Relaxed crystal structures

ScMoB4 (Pmma), relaxed in r2SCAN:
{"group": "Pmma", "cell": {"a": 3.068, "b": 6.773, "c": 5.314}, "sites": [["Sc", "2e", 0.25, 0, 0.2502], ["Mo", "2f", 0.25, 0.5, 0.2394], ["B", "4k", 0.25, 0.2606, 0.5826], ["B", "4k", 0.25, 0.2569, 0.9162]]}
